Relaxed structures from a DFT study of the Si vacancy on Si-terminated C49 ZrSi2(021)

They can include metastable forms and reference structures, such as a clean host or a free molecule. Learned potentials proposed many of the starting structures, and made any amorphous part.

A slab (Si59Zr30), relaxed in r2SCAN with the first 30 atoms held:
89
Lattice="9.2195 8.288 0 -9.2195 8.288 0 0 0 24" pbc="T T F"
Si -1.844 3.771 6.5
Si 1.844 3.771 6.5
Si -3.688 12.059 6.5
Si 0 12.059 6.5
Si 3.688 12.059 6.5
Si -7.376 8.607 6.841
Si -3.688 8.607 6.841
Si 0 8.607 6.841
Si 3.688 8.607 6.841
Si 7.376 8.607 6.841
Zr -3.688 5.872 7.536
Zr 0 5.872 7.536
Zr 3.688 5.872 7.536
Zr -1.844 14.16 7.536
Zr 1.844 14.16 7.536
Zr 0 2.237 7.787
Zr -5.532 10.525 7.787
Zr -1.844 10.525 7.787
Zr 1.844 10.525 7.787
Zr 5.532 10.525 7.787
Si -5.532 7.79 8.482
Si -1.844 7.79 8.482
Si 1.844 7.79 8.482
Si 5.532 7.79 8.482
Si 0 16.078 8.482
Si -1.844 4.338 8.824
Si 1.844 4.338 8.824
Si -3.688 12.626 8.824
Si 0 12.626 8.824
Si 3.688 12.626 8.824
Si -1.855 2.13 9.8
Si 1.838 2.136 9.798
Si -3.684 10.445 9.817
Si 0.016 10.419 9.791
Si 3.692 10.438 9.799
Si -7.366 6.981 10.146
Si -3.693 6.98 10.141
Si -0.016 6.994 10.116
Si 3.686 6.98 10.14
Si 7.385 6.986 10.129
Zr -3.688 4.241 10.833
Zr 3.683 4.22 10.794
Zr -0.003 4.252 10.814
Zr -1.84 12.533 10.802
Zr 1.852 12.536 10.832
Zr -0.005 0.614 11.143
Zr -5.526 8.911 11.139
Zr -1.841 8.913 11.137
Zr 1.867 8.91 11.134
Zr 5.506 8.894 11.147
Si -5.531 6.177 11.792
Si -1.853 6.187 11.768
Si 1.83 6.185 11.751
Si 5.541 6.165 11.758
Si -0.02 14.457 11.797
Si -1.844 2.72 12.134
Si 1.831 2.743 12.149
Si 0.008 11.019 12.123
Si 3.694 10.982 12.154
Si -3.677 11.057 12.182
Si 7.344 8.842 13.119
Si -7.367 8.886 13.138
Si 0.027 8.861 13.108
Si 3.652 5.385 13.214
Si -3.682 8.908 13.15
Si -0.051 5.37 13.445
Si 3.7 8.942 13.357
Si -1.807 13.645 13.431
Si -3.687 5.348 13.517
Si 1.863 13.643 13.511
Zr -1.749 10.843 14.144
Zr 1.811 10.906 14.122
Zr 5.574 10.905 14.134
Zr -0.041 2.546 14.166
Zr -5.568 10.88 14.181
Zr 1.833 7.244 14.323
Zr 5.512 7.189 14.325
Zr -5.505 7.324 14.39
Zr -1.836 7.336 14.371
Zr -0.008 15.616 14.39
Si -0.007 12.938 14.949
Si 1.694 4.512 14.959
Si -1.827 4.652 14.976
Si 3.692 12.892 14.979
Si 7.247 9.043 15.429
Si -7.373 9.115 15.442
Si 0.099 9.092 15.418
Si -3.669 9.23 15.455
Si 3.777 5.308 15.561

A slab (Si59Zr30), relaxed in r2SCAN with the first 30 atoms held:
89
Lattice="9.2195 8.288 0 -9.2195 8.288 0 0 0 24" pbc="T T F"
Si -1.844 3.771 6.5
Si 1.844 3.771 6.5
Si -3.688 12.059 6.5
Si 0 12.059 6.5
Si 3.688 12.059 6.5
Si -7.376 8.607 6.841
Si -3.688 8.607 6.841
Si 0 8.607 6.841
Si 3.688 8.607 6.841
Si 7.376 8.607 6.841
Zr -3.688 5.872 7.536
Zr 0 5.872 7.536
Zr 3.688 5.872 7.536
Zr -1.844 14.16 7.536
Zr 1.844 14.16 7.536
Zr 0 2.237 7.787
Zr -5.532 10.525 7.787
Zr -1.844 10.525 7.787
Zr 1.844 10.525 7.787
Zr 5.532 10.525 7.787
Si -5.532 7.79 8.482
Si -1.844 7.79 8.482
Si 1.844 7.79 8.482
Si 5.532 7.79 8.482
Si 0 16.078 8.482
Si -1.844 4.338 8.824
Si 1.844 4.338 8.824
Si -3.688 12.626 8.824
Si 0 12.626 8.824
Si 3.688 12.626 8.824
Si 1.853 2.139 9.806
Si -1.844 2.151 9.809
Si -3.688 10.435 9.804
Si -0.01 10.427 9.806
Si 3.688 10.439 9.81
Si -7.368 6.983 10.141
Si -0.008 6.983 10.141
Si 3.689 6.973 10.147
Si 7.374 6.973 10.147
Si -3.688 6.982 10.152
Zr -3.688 4.245 10.812
Zr -0.006 4.249 10.808
Zr 3.69 4.241 10.829
Zr -1.846 12.529 10.829
Zr 1.85 12.537 10.809
Zr -0.001 0.616 11.13
Zr 1.845 8.904 11.13
Zr 5.532 8.904 11.129
Zr -5.51 8.908 11.156
Zr -1.866 8.908 11.157
Si -5.528 6.18 11.75
Si -1.847 6.18 11.751
Si 1.843 6.177 11.762
Si 5.532 6.174 11.773
Si 0 14.465 11.762
Si 1.826 2.76 12.142
Si 0.018 11.048 12.142
Si -1.848 2.756 12.155
Si -3.688 11.001 12.161
Si 3.692 11.044 12.155
Si -7.383 8.9 13.121
Si 0.008 8.9 13.121
Si 3.691 8.89 13.131
Si 7.372 8.89 13.131
Si -3.688 8.972 13.384
Si -3.688 5.335 13.482
Si 0.001 5.326 13.482
Si 3.69 5.342 13.496
Si -1.846 13.63 13.497
Si 1.843 13.614 13.482
Zr -5.585 10.905 14.132
Zr -1.79 10.905 14.133
Zr -0.001 2.559 14.169
Zr 1.845 10.847 14.169
Zr 5.532 10.848 14.174
Zr -5.588 7.268 14.307
Zr -1.788 7.268 14.307
Zr 1.829 7.313 14.362
Zr 5.532 7.295 14.379
Zr 0.015 15.601 14.362
Si -1.859 4.646 14.974
Si 1.842 4.649 14.962
Si -3.688 12.875 14.963
Si 0.002 12.938 14.962
Si 3.704 12.934 14.974
Si -7.311 9.104 15.435
Si -0.065 9.104 15.436
Si 3.685 9.094 15.44
Si 7.378 9.094 15.44

A slab (Si59Zr30), relaxed in r2SCAN with the first 30 atoms held:
89
Lattice="9.2195 8.288 0 -9.2195 8.288 0 0 0 24" pbc="T T F"
Si -1.844 3.771 6.5
Si 1.844 3.771 6.5
Si -3.688 12.059 6.5
Si 0 12.059 6.5
Si 3.688 12.059 6.5
Si -7.376 8.607 6.841
Si -3.688 8.607 6.841
Si 0 8.607 6.841
Si 3.688 8.607 6.841
Si 7.376 8.607 6.841
Zr -3.688 5.872 7.536
Zr 0 5.872 7.536
Zr 3.688 5.872 7.536
Zr -1.844 14.16 7.536
Zr 1.844 14.16 7.536
Zr 0 2.237 7.787
Zr -5.532 10.525 7.787
Zr -1.844 10.525 7.787
Zr 1.844 10.525 7.787
Zr 5.532 10.525 7.787
Si -5.532 7.79 8.482
Si -1.844 7.79 8.482
Si 1.844 7.79 8.482
Si 5.532 7.79 8.482
Si 0 16.078 8.482
Si -1.844 4.338 8.824
Si 1.844 4.338 8.824
Si -3.688 12.626 8.824
Si 0 12.626 8.824
Si 3.688 12.626 8.824
Si 1.84 2.144 9.799
Si -1.848 2.153 9.81
Si 0.004 10.432 9.799
Si 3.692 10.441 9.81
Si -3.688 10.454 9.825
Si -7.374 6.98 10.143
Si -3.688 6.981 10.146
Si -0.002 6.98 10.143
Si 3.685 6.973 10.145
Si 7.378 6.973 10.145
Zr 3.687 4.244 10.817
Zr -3.688 4.257 10.819
Zr -0.004 4.256 10.823
Zr -1.843 12.532 10.817
Zr 1.848 12.544 10.823
Zr -0.004 0.613 11.12
Zr -5.528 8.912 11.133
Zr -1.848 8.912 11.133
Zr 1.848 8.901 11.12
Zr 5.532 8.891 11.132
Si -5.535 6.185 11.778
Si -1.841 6.185 11.777
Si 1.873 6.168 11.795
Si 5.532 6.156 11.781
Si -0.029 14.456 11.795
Si 1.824 2.74 12.141
Si 0.02 11.028 12.141
Si -1.851 2.755 12.156
Si 3.695 11.043 12.156
Si -3.688 11.071 12.19
Si -7.39 8.87 13.119
Si 0.014 8.87 13.119
Si 3.689 8.879 13.122
Si 7.375 8.88 13.122
Si -3.688 8.916 13.152
Si -3.688 5.345 13.5
Si -0.007 5.33 13.514
Si 3.667 5.35 13.455
Si -1.823 13.639 13.455
Si 1.851 13.618 13.515
Zr -5.612 10.834 14.146
Zr -1.763 10.834 14.146
Zr -0.016 2.559 14.162
Zr 1.86 10.847 14.162
Zr 5.532 10.861 14.176
Zr 5.532 7.308 14.314
Zr -5.517 7.317 14.377
Zr -1.859 7.317 14.377
Zr 1.845 7.294 14.38
Zr -0.001 15.582 14.38
Si -1.853 4.649 14.988
Si 1.861 4.627 14.972
Si -0.018 12.915 14.972
Si 3.698 12.937 14.988
Si -7.384 9.091 15.428
Si 0.008 9.092 15.428
Si 3.71 9.078 15.436
Si 7.354 9.078 15.437
Si -3.688 9.227 15.461

A slab (Si59Zr30), relaxed in r2SCAN with the first 30 atoms held:
89
Lattice="9.2195 8.288 0 -9.2195 8.288 0 0 0 24" pbc="T T F"
Si -1.844 3.771 6.5
Si 1.844 3.771 6.5
Si -3.688 12.059 6.5
Si 0 12.059 6.5
Si 3.688 12.059 6.5
Si -7.376 8.607 6.841
Si -3.688 8.607 6.841
Si 0 8.607 6.841
Si 3.688 8.607 6.841
Si 7.376 8.607 6.841
Zr -3.688 5.872 7.536
Zr 0 5.872 7.536
Zr 3.688 5.872 7.536
Zr -1.844 14.16 7.536
Zr 1.844 14.16 7.536
Zr 0 2.237 7.787
Zr -5.532 10.525 7.787
Zr -1.844 10.525 7.787
Zr 1.844 10.525 7.787
Zr 5.532 10.525 7.787
Si -5.532 7.79 8.482
Si -1.844 7.79 8.482
Si 1.844 7.79 8.482
Si 5.532 7.79 8.482
Si 0 16.078 8.482
Si -1.844 4.338 8.824
Si 1.844 4.338 8.824
Si -3.688 12.626 8.824
Si 0 12.626 8.824
Si 3.688 12.626 8.824
Si -1.848 2.145 9.799
Si 1.844 2.165 9.825
Si -3.684 10.432 9.799
Si 0.004 10.441 9.81
Si 3.684 10.441 9.81
Si -7.376 6.981 10.146
Si -3.69 6.98 10.143
Si -0.003 6.973 10.145
Si 3.691 6.973 10.145
Si 7.378 6.98 10.143
Zr -0.001 4.244 10.817
Zr 3.689 4.244 10.817
Zr -3.692 4.256 10.823
Zr -1.84 12.544 10.823
Zr 1.844 12.544 10.819
Zr 0.004 0.624 11.133
Zr -5.536 8.912 11.133
Zr -1.84 8.901 11.12
Zr 1.844 8.891 11.132
Zr 5.528 8.901 11.12
Si -5.529 6.185 11.777
Si -1.815 6.168 11.795
Si 1.844 6.157 11.78
Si 5.503 6.167 11.795
Si -0.003 14.473 11.777
Si -1.864 2.74 12.141
Si -3.668 11.028 12.141
Si 1.844 2.783 12.19
Si 0.007 11.043 12.156
Si 3.681 11.043 12.156
Si -3.674 8.869 13.119
Si 0.001 8.879 13.122
Si 3.687 8.88 13.122
Si 7.362 8.869 13.119
Si -7.376 8.915 13.151
Si -3.695 5.33 13.514
Si -0.021 5.351 13.455
Si 3.709 5.351 13.455
Si -1.836 13.618 13.514
Si 1.844 13.633 13.5
Zr -0.081 2.546 14.146
Zr -5.451 10.834 14.146
Zr -1.828 10.847 14.161
Zr 5.515 10.847 14.162
Zr 1.844 10.861 14.177
Zr 1.844 7.308 14.313
Zr -5.547 7.316 14.377
Zr -1.843 7.294 14.38
Zr 5.53 7.294 14.38
Zr 0.015 15.604 14.377
Si -1.827 4.627 14.971
Si -3.704 12.915 14.972
Si 0.01 12.937 14.989
Si 3.678 12.937 14.988
Si -3.68 9.091 15.428
Si 0.022 9.077 15.436
Si 3.666 9.077 15.437
Si 7.368 9.091 15.427
Si -7.376 9.227 15.46

A slab (Si59Zr30), relaxed in r2SCAN with the first 30 atoms held:
89
Lattice="9.2195 8.288 0 -9.2195 8.288 0 0 0 24" pbc="T T F"
Si -1.844 3.771 6.5
Si 1.844 3.771 6.5
Si -3.688 12.059 6.5
Si 0 12.059 6.5
Si 3.688 12.059 6.5
Si -7.376 8.607 6.841
Si -3.688 8.607 6.841
Si 0 8.607 6.841
Si 3.688 8.607 6.841
Si 7.376 8.607 6.841
Zr -3.688 5.872 7.536
Zr 0 5.872 7.536
Zr 3.688 5.872 7.536
Zr -1.844 14.16 7.536
Zr 1.844 14.16 7.536
Zr 0 2.237 7.787
Zr -5.532 10.525 7.787
Zr -1.844 10.525 7.787
Zr 1.844 10.525 7.787
Zr 5.532 10.525 7.787
Si -5.532 7.79 8.482
Si -1.844 7.79 8.482
Si 1.844 7.79 8.482
Si 5.532 7.79 8.482
Si 0 16.078 8.482
Si -1.844 4.338 8.824
Si 1.844 4.338 8.824
Si -3.688 12.626 8.824
Si 0 12.626 8.824
Si 3.688 12.626 8.824
Si 1.837 2.141 9.792
Si -1.849 2.152 9.807
Si -3.68 10.433 9.815
Si 0.006 10.423 9.785
Si 3.683 10.427 9.804
Si -7.374 6.984 10.134
Si -3.683 6.992 10.137
Si -0.006 6.992 10.14
Si 3.679 6.982 10.136
Si 7.385 6.974 10.139
Zr 3.683 4.241 10.815
Zr -3.681 4.257 10.808
Zr -0.007 4.252 10.812
Zr -1.841 12.523 10.834
Zr 1.85 12.534 10.822
Zr -0.006 0.617 11.116
Zr -5.534 8.908 11.129
Zr -1.827 8.914 11.148
Zr 1.828 8.903 11.145
Zr 5.534 8.89 11.134
Si -5.537 6.182 11.773
Si -1.836 6.188 11.767
Si 1.87 6.171 11.788
Si 5.528 6.154 11.796
Si -0.028 14.452 11.805
Si 1.812 2.735 12.124
Si 0.029 10.982 12.126
Si 3.712 11.051 12.137
Si -1.847 2.753 12.151
Si -3.705 11.043 12.152
Si -7.398 8.874 13.124
Si -3.696 8.915 13.147
Si 3.696 8.897 13.114
Si 7.381 8.881 13.122
Si 3.656 5.36 13.428
Si 0.016 8.965 13.377
Si -3.689 5.351 13.486
Si -0.018 5.354 13.481
Si 1.856 13.641 13.483
Si -1.811 13.661 13.455
Zr -1.808 10.907 14.106
Zr 1.911 10.915 14.125
Zr -0.013 2.573 14.165
Zr -5.61 10.85 14.164
Zr 5.534 10.87 14.168
Zr -1.912 7.307 14.323
Zr 1.895 7.275 14.318
Zr 5.527 7.349 14.317
Zr -5.524 7.336 14.357
Zr -0.006 15.58 14.391
Si 1.834 4.648 14.96
Si -1.837 4.682 14.983
Si 0.021 12.888 14.967
Si 3.691 12.957 14.962
Si -7.402 9.093 15.434
Si 3.635 9.097 15.43
Si 7.355 9.099 15.435
Si -3.626 9.216 15.495
Si -3.691 11.596 15.891

A slab (Si59Zr30), relaxed in r2SCAN with the first 30 atoms held:
89
Lattice="9.2195 8.288 0 -9.2195 8.288 0 0 0 24" pbc="T T F"
Si -1.844 3.771 6.5
Si 1.844 3.771 6.5
Si -3.688 12.059 6.5
Si 0 12.059 6.5
Si 3.688 12.059 6.5
Si -7.376 8.607 6.841
Si -3.688 8.607 6.841
Si 0 8.607 6.841
Si 3.688 8.607 6.841
Si 7.376 8.607 6.841
Zr -3.688 5.872 7.536
Zr 0 5.872 7.536
Zr 3.688 5.872 7.536
Zr -1.844 14.16 7.536
Zr 1.844 14.16 7.536
Zr 0 2.237 7.787
Zr -5.532 10.525 7.787
Zr -1.844 10.525 7.787
Zr 1.844 10.525 7.787
Zr 5.532 10.525 7.787
Si -5.532 7.79 8.482
Si -1.844 7.79 8.482
Si 1.844 7.79 8.482
Si 5.532 7.79 8.482
Si 0 16.078 8.482
Si -1.844 4.338 8.824
Si 1.844 4.338 8.824
Si -3.688 12.626 8.824
Si 0 12.626 8.824
Si 3.688 12.626 8.824
Si -1.861 2.133 9.792
Si 1.838 2.152 9.808
Si -3.682 10.44 9.808
Si 0.017 10.421 9.792
Si 3.688 10.437 9.792
Si -7.374 6.984 10.142
Si -3.69 6.984 10.142
Si 0 6.987 10.131
Si 7.376 6.987 10.131
Si 3.688 6.98 10.151
Zr 0 4.249 10.806
Zr 3.688 4.224 10.784
Zr -3.692 4.253 10.827
Zr -1.844 12.537 10.806
Zr 1.849 12.541 10.826
Zr -0.011 0.617 11.132
Zr -5.532 8.914 11.136
Zr -1.833 8.905 11.132
Zr 1.873 8.906 11.138
Zr 5.503 8.906 11.138
Si -5.532 6.183 11.792
Si -1.81 6.17 11.81
Si 1.851 6.163 11.787
Si 5.525 6.163 11.787
Si -0.034 14.458 11.81
Si -1.854 2.728 12.122
Si 0.01 11.016 12.122
Si 3.688 10.98 12.139
Si 1.827 2.756 12.164
Si -3.671 11.044 12.164
Si -7.388 8.886 13.131
Si -3.675 8.886 13.131
Si 0.032 8.853 13.109
Si 7.344 8.852 13.109
Si 3.688 5.376 13.25
Si 3.688 8.953 13.362
Si -3.699 5.365 13.507
Si -0.019 5.353 13.458
Si -1.824 13.641 13.458
Si 1.856 13.653 13.507
Zr -0.094 2.545 14.132
Zr -1.75 10.834 14.132
Zr -5.532 10.857 14.143
Zr 1.812 10.92 14.116
Zr 5.563 10.92 14.116
Zr 1.866 7.245 14.378
Zr 5.509 7.244 14.378
Zr -5.532 7.339 14.391
Zr -1.835 7.34 14.398
Zr -0.009 15.628 14.398
Si -1.844 4.647 14.939
Si 0 12.935 14.939
Si 3.688 12.901 14.963
Si 0.108 9.08 15.416
Si 7.267 9.08 15.416
Si -7.385 9.209 15.433
Si -3.678 9.209 15.433
Si 3.687 4.869 15.55
Si 3.687 6.961 16.387

A slab (Si59Zr30), relaxed in r2SCAN with the first 30 atoms held:
89
Lattice="9.2195 8.288 0 -9.2195 8.288 0 0 0 24" pbc="T T F"
Si -1.844 3.771 6.5
Si 1.844 3.771 6.5
Si -3.688 12.059 6.5
Si 0 12.059 6.5
Si 3.688 12.059 6.5
Si -7.376 8.607 6.841
Si -3.688 8.607 6.841
Si 0 8.607 6.841
Si 3.688 8.607 6.841
Si 7.376 8.607 6.841
Zr -3.688 5.872 7.536
Zr 0 5.872 7.536
Zr 3.688 5.872 7.536
Zr -1.844 14.16 7.536
Zr 1.844 14.16 7.536
Zr 0 2.237 7.787
Zr -5.532 10.525 7.787
Zr -1.844 10.525 7.787
Zr 1.844 10.525 7.787
Zr 5.532 10.525 7.787
Si -5.532 7.79 8.482
Si -1.844 7.79 8.482
Si 1.844 7.79 8.482
Si 5.532 7.79 8.482
Si 0 16.078 8.482
Si -1.844 4.338 8.824
Si 1.844 4.338 8.824
Si -3.688 12.626 8.824
Si 0 12.626 8.824
Si 3.688 12.626 8.824
Si -1.849 2.145 9.8
Si 1.851 2.143 9.814
Si -3.68 10.423 9.793
Si -0.01 10.419 9.802
Si 3.685 10.442 9.808
Si -7.361 6.989 10.137
Si -0.024 6.989 10.124
Si 3.691 6.976 10.135
Si 7.397 6.986 10.123
Si -3.694 6.986 10.151
Zr -0.009 4.244 10.803
Zr 3.694 4.22 10.807
Zr -3.693 4.25 10.815
Zr -1.843 12.536 10.833
Zr 1.847 12.539 10.811
Zr 0 0.628 11.135
Zr 1.847 8.894 11.124
Zr 5.529 8.903 11.117
Zr -5.512 8.917 11.16
Zr -1.861 8.904 11.166
Si -5.527 6.186 11.767
Si -1.829 6.171 11.781
Si 1.829 6.165 11.781
Si 5.541 6.175 11.775
Si 0.005 14.475 11.768
Si -1.866 2.742 12.144
Si 0.021 11.02 12.134
Si 1.817 2.775 12.173
Si -3.672 10.989 12.15
Si 3.683 11.033 12.15
Si -7.386 8.911 13.139
Si 0.042 8.858 13.123
Si 3.685 8.868 13.134
Si 7.345 8.863 13.118
Si 3.702 5.375 13.234
Si -0.042 5.347 13.427
Si -3.691 8.978 13.407
Si -3.704 5.345 13.5
Si 1.842 13.621 13.489
Si -1.81 13.668 13.463
Zr -5.532 10.916 14.115
Zr -1.765 10.901 14.141
Zr -0.087 2.546 14.16
Zr 1.841 10.854 14.164
Zr 5.521 10.852 14.157
Zr -5.612 7.291 14.318
Zr -1.79 7.269 14.309
Zr 1.898 7.263 14.381
Zr 5.502 7.275 14.374
Zr 0.015 15.617 14.364
Si -1.838 4.64 14.962
Si -3.571 12.785 15.004
Si -0.009 12.948 14.976
Si 3.69 12.951 14.984
Si -0.03 9.073 15.434
Si 3.675 9.142 15.443
Si 7.349 9.079 15.426
Si -7.313 9.236 15.449
Si 3.492 5.21 15.556

A slab (Si59Zr30), relaxed in r2SCAN with the first 30 atoms held:
89
Lattice="9.2195 8.288 0 -9.2195 8.288 0 0 0 24" pbc="T T F"
Si -1.844 3.771 6.5
Si 1.844 3.771 6.5
Si -3.688 12.059 6.5
Si 0 12.059 6.5
Si 3.688 12.059 6.5
Si -7.376 8.607 6.841
Si -3.688 8.607 6.841
Si 0 8.607 6.841
Si 3.688 8.607 6.841
Si 7.376 8.607 6.841
Zr -3.688 5.872 7.536
Zr 0 5.872 7.536
Zr 3.688 5.872 7.536
Zr -1.844 14.16 7.536
Zr 1.844 14.16 7.536
Zr 0 2.237 7.787
Zr -5.532 10.525 7.787
Zr -1.844 10.525 7.787
Zr 1.844 10.525 7.787
Zr 5.532 10.525 7.787
Si -5.532 7.79 8.482
Si -1.844 7.79 8.482
Si 1.844 7.79 8.482
Si 5.532 7.79 8.482
Si 0 16.078 8.482
Si -1.844 4.338 8.824
Si 1.844 4.338 8.824
Si -3.688 12.626 8.824
Si 0 12.626 8.824
Si 3.688 12.626 8.824
Si -1.848 2.146 9.796
Si 1.853 2.15 9.815
Si -3.684 10.425 9.793
Si -0.007 10.426 9.799
Si 3.686 10.443 9.805
Si -7.368 6.99 10.133
Si -3.686 6.985 10.148
Si -0.007 6.983 10.137
Si 3.695 6.974 10.141
Si 7.375 6.976 10.14
Zr -0.002 4.241 10.802
Zr 3.694 4.236 10.828
Zr -3.692 4.253 10.814
Zr -1.848 12.534 10.832
Zr 1.847 12.542 10.805
Zr -0.001 0.626 11.122
Zr 1.849 8.894 11.121
Zr 5.529 8.907 11.113
Zr -5.517 8.912 11.155
Zr -1.86 8.899 11.152
Si -5.525 6.186 11.765
Si -1.817 6.167 11.782
Si 1.85 6.157 11.779
Si 5.503 6.168 11.811
Si -0.011 14.47 11.772
Si -1.863 2.748 12.138
Si -3.67 10.964 12.138
Si 0.018 11.034 12.137
Si 3.682 11.044 12.149
Si 1.829 2.778 12.171
Si -7.396 8.907 13.131
Si 0.026 8.874 13.112
Si 3.688 8.88 13.11
Si 7.362 8.878 13.107
Si -0.01 5.338 13.438
Si -3.674 8.945 13.381
Si -3.693 5.349 13.495
Si 3.694 5.354 13.453
Si -1.818 13.636 13.489
Si 1.848 13.632 13.466
Zr -0.079 2.546 14.146
Zr -5.538 10.885 14.131
Zr -1.746 10.899 14.171
Zr 1.85 10.865 14.169
Zr 5.52 10.857 14.157
Zr -5.617 7.294 14.322
Zr -1.776 7.261 14.311
Zr 1.853 7.315 14.307
Zr 5.531 7.316 14.36
Zr 0.01 15.614 14.362
Si -1.837 4.63 14.949
Si 3.693 12.95 14.969
Si 0.041 12.957 14.97
Si -3.69 12.985 15.076
Si -0.024 9.08 15.428
Si 3.667 9.085 15.421
Si 7.365 9.094 15.416
Si -7.338 9.226 15.443
Si -3.67 10.965 16.099
